Relaxed surfaces of Zr4ON (I41md)

Miller indices refer to the conventional cell with roughly a = 7.7 Å, c = 6.6 Å. A slab's termination, or an adsorbate's site, needn't be the most stable one. Unless it was free, the lattice is the bulk crystal's, which may come from another functional.

A (101) slab (4 N, 4 O and 16 Zr atoms), relaxed in r2SCAN with the first 12 atoms held:
24
Lattice="6.3323 0 0 -1.7163 6.0952 0 0 0 23.9293" pbc="T T F"
O 0.891 4.121 6.534
O 5.731 0.456 7.381
Zr 3.926 1.822 7.482
Zr 0.761 2.274 7.537
Zr 2.633 4.747 7.537
Zr -0.478 5.158 7.701
N 2.557 2.859 8.738
Zr 5.645 0.521 9.796
Zr 2.449 0.952 9.973
Zr 4.363 3.479 9.973
N -0.609 5.256 9.987
Zr 1.197 3.889 10.186
O 4.286 1.55 11.259
Zr -0.711 5.334 12.247
Zr -0.217 2.151 12.515
O 1.114 3.952 12.521
Zr 2.486 5.721 12.515
Zr 2.941 2.568 12.711
N 6.003 0.249 13.738
Zr 1.096 3.965 14.752
Zr 1.489 0.892 14.869
Zr 4.161 4.421 14.869
Zr 4.637 1.284 15.1
N 2.885 2.611 15.135

A (101) slab (4 N, 4 O and 16 Zr atoms), relaxed in r2SCAN with the first 12 atoms held:
24
Lattice="6.3323 0 0 -1.7163 6.0952 0 0 0 23.9293" pbc="T T F"
Zr 4.631 1.289 6.331
N 2.876 2.618 6.293
Zr 1.48 0.899 6.56
Zr 4.152 4.427 6.56
Zr 1.087 3.973 6.69
N 5.996 0.255 7.692
Zr 2.937 2.571 8.705
Zr -0.229 2.156 8.921
O 1.113 3.952 8.938
Zr 2.479 5.731 8.921
Zr -0.717 5.338 9.173
O 4.279 1.555 10.186
Zr 1.188 3.896 11.229
Zr 2.446 0.942 11.454
Zr 4.372 3.485 11.454
N -0.615 5.261 11.495
Zr 5.641 0.523 11.634
N 2.524 2.884 12.681
Zr -0.493 5.169 13.749
Zr 3.906 1.837 13.936
Zr 0.745 2.284 13.892
Zr 2.619 4.759 13.892
O 5.718 0.465 14.052
O 0.883 4.127 14.9

A (101) slab with F added as an adsorbate (1 F, 4 N, 4 O and 16 Zr atoms), relaxed in r2SCAN with the first 12 atoms held:
25
Lattice="6.3323 0 0 -1.7163 6.0952 0 0 0 23.9293" pbc="T T F"
O 0.891 4.121 6.534
O 5.731 0.456 7.381
Zr 3.926 1.822 7.482
Zr 0.761 2.274 7.537
Zr 2.633 4.747 7.537
Zr -0.478 5.158 7.701
N 2.557 2.859 8.738
Zr 5.645 0.521 9.796
Zr 2.449 0.952 9.973
Zr 4.363 3.479 9.973
N -0.609 5.256 9.987
Zr 1.197 3.889 10.186
O 4.286 1.55 11.267
Zr -0.723 5.343 12.245
Zr -0.219 2.153 12.527
O 1.111 3.954 12.511
Zr 2.484 5.723 12.527
Zr 2.935 2.573 12.694
N 6.003 0.25 13.692
Zr 1.095 3.966 14.711
Zr 1.459 0.908 14.925
Zr 4.138 4.444 14.925
Zr 4.612 1.303 15.134
N 2.888 2.608 15.075
F 6.142 0.144 16.285

A (101) slab with F added as an adsorbate (1 F, 4 N, 4 O and 16 Zr atoms), relaxed in r2SCAN with the first 12 atoms held:
25
Lattice="6.3323 0 0 -1.7163 6.0952 0 0 0 23.9293" pbc="T T F"
O 0.891 4.121 6.534
O 5.731 0.456 7.381
Zr 3.926 1.822 7.482
Zr 0.761 2.274 7.537
Zr 2.633 4.747 7.537
Zr -0.478 5.158 7.701
N 2.557 2.859 8.738
Zr 5.645 0.521 9.796
Zr 2.449 0.952 9.973
Zr 4.363 3.479 9.973
N -0.609 5.256 9.987
Zr 1.197 3.889 10.186
O 4.289 1.554 11.264
Zr -0.765 5.264 12.254
Zr -0.147 2.123 12.454
O 1.134 3.957 12.538
Zr 2.438 5.776 12.558
Zr 3.026 2.677 12.71
N 5.994 0.281 13.745
Zr 1.667 0.895 14.723
Zr 0.992 3.885 14.762
Zr 4.094 4.59 14.969
Zr 4.821 1.519 15.111
N 2.878 2.697 15.081
F -0.79 3.339 16.158

A (112) slab (8 N, 8 O and 32 Zr atoms), relaxed in r2SCAN with the first 20 atoms held:
48
Lattice="6.3323 0 0 0 10.8129 0 0 0 26.2135" pbc="T T F"
Zr 0.999 3.824 11.436
Zr 4.166 9.692 11.436
Zr 4.195 4.289 11.478
Zr 1.029 9.227 11.478
O 5.996 0 12.285
O 2.83 2.703 12.285
N 5.99 5.406 12.276
N 2.824 8.11 12.276
Zr 1.487 1.118 13.129
Zr 4.653 1.586 13.129
Zr 1.463 6.527 13.084
Zr 4.63 6.989 13.084
Zr 2.745 3.821 14.293
Zr 5.882 4.286 14.251
Zr 2.716 9.23 14.251
Zr 5.911 9.695 14.293
N 1.374 0 15.09
N 4.54 2.703 15.09
O 1.38 5.406 15.1
O 4.546 8.11 15.1
Zr 4.376 1.248 7.648
Zr 1.21 1.456 7.648
Zr 2.46 4.144 8.723
Zr 5.626 9.372 8.723
Zr 5.648 3.764 8.769
Zr 2.482 9.752 8.769
O 4.229 5.383 9.382
O 1.063 8.133 9.382
N 4.266 0.039 9.487
N 1.1 2.664 9.487
Zr 6.09 1.115 10.319
Zr 2.924 1.588 10.319
Zr 6.101 6.52 10.28
Zr 2.935 6.996 10.28
Zr 3.18 1.084 15.889
Zr 0.013 1.619 15.889
Zr 3.148 6.571 15.927
Zr 6.314 6.945 15.927
Zr 4.471 3.906 17
Zr 1.305 9.61 17
Zr 1.288 4.29 17.119
Zr 4.454 9.226 17.119
O 6.188 2.855 17.61
O 3.022 10.661 17.61
N 3.106 5.372 17.966
N 6.272 8.144 17.966
Zr 4.857 6.592 18.55
Zr 1.691 6.924 18.55

A (001) slab (8 N, 8 O and 32 Zr atoms), relaxed in r2SCAN with the first 24 atoms held:
48
Lattice="7.6459 0 0 0 7.6459 0 0 0 26.5894" pbc="T T F"
O 0 0 10.826
Zr 2.242 0 10.848
Zr 5.404 0 10.848
Zr 1.585 3.823 10.797
N 3.823 3.823 10.815
Zr 6.061 3.823 10.797
Zr 3.823 2.238 12.445
Zr 3.823 5.408 12.445
N 3.823 0 12.463
Zr 0 1.581 12.496
O 0 3.823 12.474
Zr 0 6.065 12.496
N 0 0 14.111
Zr 2.238 0 14.093
Zr 5.408 0 14.093
Zr 1.581 3.823 14.144
O 3.823 3.823 14.122
Zr 6.065 3.823 14.144
Zr 0 1.585 15.742
Zr 0 6.061 15.742
O 3.823 0 15.771
Zr 3.823 2.242 15.793
N 0 3.823 15.76
Zr 3.823 5.404 15.793
N 0 0 7.602
Zr 2.042 0 7.614
Zr 5.604 0 7.614
O 3.823 3.823 7.626
Zr 1.734 3.823 7.672
Zr 5.912 3.823 7.672
O 3.823 0 9.046
N 0 3.823 9.023
Zr 0 1.591 9.188
Zr 3.823 2.231 9.2
Zr 3.823 5.415 9.2
Zr 0 6.055 9.188
Zr 2.218 0 17.42
Zr 5.428 0 17.42
Zr 1.586 3.823 17.375
Zr 6.06 3.823 17.375
N 3.823 3.823 17.537
O 0 0 17.593
N 3.823 0 18.918
Zr 0 1.767 18.937
Zr 0 5.879 18.937
Zr 3.823 2.072 18.957
O 0 3.823 19.042
Zr 3.823 5.574 18.957
